Relaxed surfaces of In14O15 (Cm)

Miller indices refer to the conventional cell with roughly a = 12.2 Å, b = 9.7 Å, c = 8.8 Å, beta = 97.1°. A slab's termination, or an adsorbate's site, needn't be the most stable one. Unless it was free, the lattice is the bulk crystal's, which may come from another functional.

A (112) slab (42 In and 45 O atoms), relaxed in r2SCAN with the first 29 atoms held:
87
Lattice="7.8189 0 0 3.393 18.1514 0 0 0 23.7557" pbc="T T F"
O 8.052 17.586 10.841
O 6.983 4.739 10.91
O 3.265 15.028 10.936
O 2.157 2.275 10.972
O 4.165 7.41 10.973
O 9.05 9.941 10.991
O 6.259 12.652 11.055
In 10.072 16.89 11.184
In 4.234 1.533 11.312
In 1.258 4.269 11.273
In 3.324 9.398 11.32
In 6.205 6.735 11.388
In 8.305 11.937 11.432
In 5.35 14.615 11.443
O 7.283 0.498 11.854
In 2.964 6.154 12.311
In 5.959 3.439 12.361
In 5.072 11.33 12.384
In 7.97 8.685 12.462
In 10.025 13.837 12.478
In 7.06 16.505 12.484
In 1.141 1.26 12.572
O 5.011 5.429 12.709
O 2.255 8.155 12.79
O 7.122 10.679 12.773
O 4.285 13.317 12.849
O 9.124 15.819 12.799
O 3.077 0.419 12.887
O 8.066 3.201 12.914
O 2.116 11.045 7.229
O 5.162 8.516 7.337
O 4.498 16.404 7.312
O 6.114 0.902 7.373
O 3.175 3.428 7.375
O 8.118 6.056 7.396
O 7.519 13.955 7.465
In 4.055 10.272 7.552
In 5.182 2.79 7.814
In 2.281 5.321 7.831
In 9.459 13.056 7.8
In 6.506 15.828 7.761
In 0.243 0.145 7.878
In 7.183 7.929 7.853
O 4.856 12.036 7.869
In 3.412 15.038 8.605
In 8.265 17.746 8.561
In 2.042 2.127 8.726
In 6.943 4.742 8.674
In 4.052 7.26 8.758
In 8.901 9.902 8.76
In 6.386 12.809 8.858
O 4.086 1.524 9.139
O 1.132 4.056 9.113
O 3.109 9.19 9.137
O 10.243 16.955 9.05
O 6.095 6.681 9.192
O 8.286 11.92 9.248
O 5.451 14.71 9.27
O 2.871 6.101 14.489
O 5.865 3.482 14.568
O 8.171 8.913 14.634
O 5.184 11.383 14.556
O 10.163 14.031 14.638
O 7.219 16.568 14.646
O 1.02 1.117 14.713
In 4.846 5.326 14.9
In 2.38 8.146 15.038
In 7.244 10.866 14.998
In 4.345 13.315 15.09
In 9.251 15.948 15.057
In 2.999 0.336 15.181
In 7.886 3.021 15.182
O 5.496 6.901 15.899
In 9.028 12.759 15.932
In 11.028 17.928 15.894
In 4.765 2.266 15.971
In 1.821 4.987 15.99
In 4.146 10.118 15.951
In 6.112 15.281 15.954
In 7.158 7.896 16.22
O 3.762 4.128 16.311
O 6.759 1.662 16.445
O 3.179 12.019 16.367
O 8.121 14.653 16.397
O 5.168 17.177 16.377
O 9.01 6.979 16.499
O 6.184 9.743 16.52

A (31-1) slab (42 In and 45 O atoms), relaxed in r2SCAN with the first 29 atoms held:
87
Lattice="11.2075 0 0 2.1395 12.9455 0 0 0 23.4633" pbc="T T F"
O 4.219 0.511 10.815
O 11.306 4.128 10.839
O 3.445 6.103 10.816
O 7.042 7.985 10.761
O 7.78 2.171 10.871
O 10.538 9.673 10.851
O 2.989 11.334 11.023
In 10.009 2.367 11.096
In 5.553 6.472 11.096
In 6.373 0.487 11.187
In 2.26 4.275 11.233
In 9.21 7.929 11.174
In 12.679 9.763 11.305
In 5.152 11.682 11.266
In 11.212 0.085 12.123
In 10.441 5.594 12.224
In 9.712 11.157 12.211
In 3.479 1.962 12.273
In 2.664 7.5 12.323
In 6.342 9.425 12.282
In 7.144 3.453 12.454
O 6.244 5.214 12.455
O 2.151 0.235 12.59
O 1.408 5.731 12.624
O 4.821 7.859 12.586
O 8.504 9.387 12.645
O 11.892 11.375 12.554
O 5.655 1.912 12.702
O 9.26 3.779 12.653
O 8.397 0.964 7.278
O 0.783 2.848 7.255
O 4.328 4.477 7.343
O 11.33 8.265 7.296
O 7.177 11.934 7.311
O 7.867 6.325 7.36
In 10.467 1.387 7.474
O 3.773 9.814 7.488
O 2.307 12.606 7.453
In 2.907 2.868 7.734
In 5.868 10.274 7.738
In 6.427 4.757 7.789
In 9.989 6.632 7.757
In 2.219 8.351 7.761
In 9.29 12.185 7.752
In 3.463 6.034 8.549
In 7.065 7.94 8.517
In 4.166 0.512 8.573
In 11.247 4.328 8.632
In 10.553 9.805 8.611
In 7.614 2.416 8.658
In 2.988 11.312 8.782
O 6.294 0.733 9.031
O 9.77 2.725 8.981
O 5.607 6.328 8.98
O 9.175 8.149 9.006
O 2.174 4.37 9.064
O 12.674 9.842 9.131
O 5.066 11.74 9.096
O 11.213 0.077 14.3
O 3.498 1.728 14.422
O 10.541 5.536 14.374
O 6.419 9.169 14.416
O 9.764 11.113 14.384
O 2.887 7.189 14.457
O 7.179 3.398 14.595
In 11.858 11.52 14.743
In 2.13 0.079 14.844
In 1.455 5.574 14.841
In 5.064 7.479 14.758
In 8.531 9.386 14.906
In 5.611 1.92 14.969
In 9.272 3.862 14.959
In 6.269 5.127 15.457
In 10.491 1.542 15.722
In 2.699 3.258 15.676
In 9.787 7.036 15.702
In 5.54 10.644 15.706
In 8.959 12.557 15.758
O 8.924 0.088 16
O 4.801 3.58 16.011
O 8.364 5.453 16.039
In 2.226 8.514 15.988
O 12.583 10.271 16.089
O 1.38 1.611 16.173
O 11.904 7.058 16.208
O 4.301 8.929 16.155
O 7.647 10.894 16.173

A (102) slab (84 In and 90 O atoms), relaxed in r2SCAN with the first 58 atoms held:
174
Lattice="9.7128 0 0 0 27.0559 0 0 0 24.439" pbc="T T F"
In 1.373 7.729 11.135
In 8.34 7.729 11.135
In 1.836 -0.001 11.228
In 7.877 -0.001 11.228
O 0 0.732 11.203
O 2.743 1.964 11.228
O 6.97 1.964 11.228
In 1.388 3.687 11.184
In 8.324 3.687 11.184
O 2.298 5.725 11.188
O 7.415 5.725 11.188
O 2.488 9.598 11.198
O 7.225 9.598 11.198
O 2.381 13.479 11.223
O 7.332 13.479 11.223
In 1.407 15.437 11.2
In 8.306 15.437 11.2
In 1.421 11.513 11.279
In 8.292 11.513 11.279
O 2.459 17.352 11.274
O 7.254 17.352 11.274
In 1.384 19.244 11.312
In 8.329 19.244 11.312
O 2.306 21.241 11.282
O 7.406 21.241 11.282
In 1.376 23.232 11.321
In 8.336 23.232 11.321
O 2.58 25.055 11.265
O 7.132 25.055 11.265
In 3.483 13.527 13.118
In 6.229 13.527 13.118
O 2.276 3.798 13.248
O 7.437 3.798 13.248
In 3.02 5.798 13.211
In 6.693 5.798 13.211
O 4.856 6.53 13.186
O 2.114 7.763 13.211
O 7.599 7.763 13.211
In 3.468 9.485 13.167
In 6.245 9.485 13.167
O 2.559 11.523 13.17
O 7.154 11.523 13.17
O 2.368 15.396 13.181
O 7.344 15.396 13.181
O 2.476 19.277 13.206
O 7.237 19.277 13.206
In 3.449 21.235 13.183
In 6.264 21.235 13.183
In 3.48 1.974 13.304
In 6.233 1.974 13.304
In 3.436 17.311 13.262
In 6.277 17.311 13.262
O 2.398 23.151 13.257
O 7.315 23.151 13.257
In 3.472 25.042 13.294
In 6.241 25.042 13.294
O 2.55 27.039 13.264
O 7.163 27.039 13.264
O 0 15.559 6.386
O 2.363 25.081 7.213
O 7.35 25.081 7.213
O 2.274 1.88 7.259
O 7.438 1.88 7.259
O 2.321 5.75 7.296
O 7.392 5.75 7.296
O 2.287 9.632 7.304
O 7.426 9.632 7.304
O 2.449 13.444 7.311
O 7.264 13.444 7.311
In 1.774 15.428 7.258
In 7.939 15.428 7.258
O 2.517 17.405 7.287
O 7.196 17.405 7.287
O 2.171 21.206 7.263
O 7.541 21.206 7.263
In 1.369 23.213 7.254
In 8.344 23.213 7.254
In 1.392 3.83 7.371
In 8.321 3.83 7.371
In 1.409 7.68 7.41
In 8.304 7.68 7.41
In 1.407 11.571 7.423
In 8.306 11.571 7.423
In 1.397 19.202 7.355
In 8.316 19.202 7.355
In 1.41 26.994 7.431
In 8.303 26.994 7.431
In 3.486 1.926 9.092
In 6.227 1.926 9.092
In 3.464 24.957 9.137
In 6.249 24.957 9.137
O 2.403 3.797 9.245
O 7.31 3.797 9.245
In 3.431 5.724 9.229
In 6.282 5.724 9.229
In 3.452 9.632 9.184
In 6.261 9.632 9.184
In 3.031 21.282 9.23
In 6.681 21.282 9.23
O 2.58 26.981 9.223
O 7.133 26.981 9.223
O 2.485 7.68 9.255
O 7.228 7.68 9.255
O 2.404 11.546 9.308
O 7.309 11.546 9.308
In 3.45 13.451 9.275
In 6.262 13.451 9.275
O 2.488 15.441 9.274
O 7.225 15.441 9.274
In 3.459 17.401 9.283
In 6.254 17.401 9.283
O 2.315 19.27 9.309
O 7.398 19.27 9.309
O 2.112 23.24 9.259
O 7.6 23.24 9.259
O 4.856 22.022 9.399
O 0 12.342 15.012
O 2.453 21.197 15.139
O 7.26 21.197 15.139
O 2.412 1.897 15.211
O 7.301 1.897 15.211
O 2.283 5.788 15.231
O 7.43 5.788 15.231
O 2.556 9.603 15.206
O 7.157 9.603 15.206
In 1.829 11.613 15.216
In 7.884 11.613 15.216
O 2.75 13.568 15.17
O 6.963 13.568 15.17
In 1.395 15.292 15.195
In 8.318 15.292 15.195
O 2.374 17.305 15.18
O 7.339 17.305 15.18
In 1.406 19.282 15.177
In 8.307 19.282 15.177
O 2.379 25.071 15.185
O 7.334 25.071 15.185
In 1.418 27.02 15.233
In 8.295 27.02 15.233
In 1.381 3.799 15.335
In 8.332 3.799 15.335
In 1.38 7.781 15.334
In 8.333 7.781 15.334
In 1.411 23.113 15.266
In 8.302 23.113 15.266
In 3.454 5.781 17.021
In 6.259 5.781 17.021
In 3.447 21.166 17.03
In 6.266 21.166 17.03
In 3.449 25.067 17.035
In 6.263 25.067 17.035
In 3.458 1.874 17.069
In 6.255 1.874 17.069
In 3.48 9.602 17.144
In 6.233 9.602 17.144
O 2.393 19.312 17.144
O 7.319 19.312 17.144
O 2.571 23.117 17.139
O 7.142 23.117 17.139
O 2.585 3.829 17.171
O 7.127 3.829 17.171
O 2.532 7.699 17.22
O 7.181 7.699 17.22
O 2.67 11.585 17.203
O 7.043 11.585 17.203
In 3.472 13.592 17.183
In 6.241 13.592 17.183
O 2.31 15.362 17.219
O 7.403 15.362 17.219
In 3.071 17.32 17.201
In 6.642 17.32 17.201
O 2.542 27.001 17.152
O 7.17 27.001 17.152
O 4.856 17.257 18.06

A (111) slab (28 In and 30 O atoms), relaxed in r2SCAN with the first 22 atoms held:
58
Lattice="7.8189 0 0 -2.6398 12.0557 0 0 0 25.9622" pbc="T T F"
O 1.303 9.265 11.132
In 3.38 8.454 11.23
In 2.813 5.07 11.378
O -1.39 7.304 11.432
O 4.878 4.32 11.47
O -1.69 11.631 11.823
In 0.404 11.072 12.026
In 0.287 7.811 12.347
O 2.223 6.914 12.391
O 5.951 2.1 12.698
In 5.105 9.951 12.81
In 0.172 1.33 12.886
O -0.607 9.555 13.265
O 3.017 4.505 13.485
In 4.75 0.496 13.589
In 5.11 3.888 13.633
O 4.158 11.741 13.747
O 0.226 7.068 14.372
In 1.937 2.861 14.503
In 2.272 6.272 14.513
O 4.041 2.257 14.655
O 5.051 9.367 14.982
O 5.031 9.232 7.168
In -0.98 8.555 7.885
In 3.867 7.438 7.999
O 2.217 11.499 8
O 5.899 6.795 8.257
In 4.203 10.838 8.253
O 2.034 1.877 8.833
In 1.198 9.856 8.99
In 4.013 1.117 9.06
O 3.202 9.171 9.187
O -0.846 4.16 9.586
In 0.876 0.247 9.7
In 1.129 3.504 9.882
O 0.257 11.546 9.919
O 3.776 6.601 10.111
In 5.858 5.845 10.167
In 5.828 2.617 10.55
O 0.055 1.901 10.799
In -1.01 5.355 15.37
In -0.733 8.702 15.356
O 1.15 4.687 15.463
O 2.035 11.785 15.621
In 4.05 11.05 15.808
In 3.988 7.799 15.986
O 5.955 7.118 16.256
In 4.128 1.512 16.727
O 2.164 2.336 16.658
In 1.082 10.218 16.756
O 3.075 9.505 16.939
O 7.41 0.47 17.008
O -0.869 4.222 17.189
In 1.193 4.097 17.607
In 6.406 2.342 17.89
O 0.484 11.93 17.897
In 1.347 0.828 17.965
O 0.402 2.39 18.919
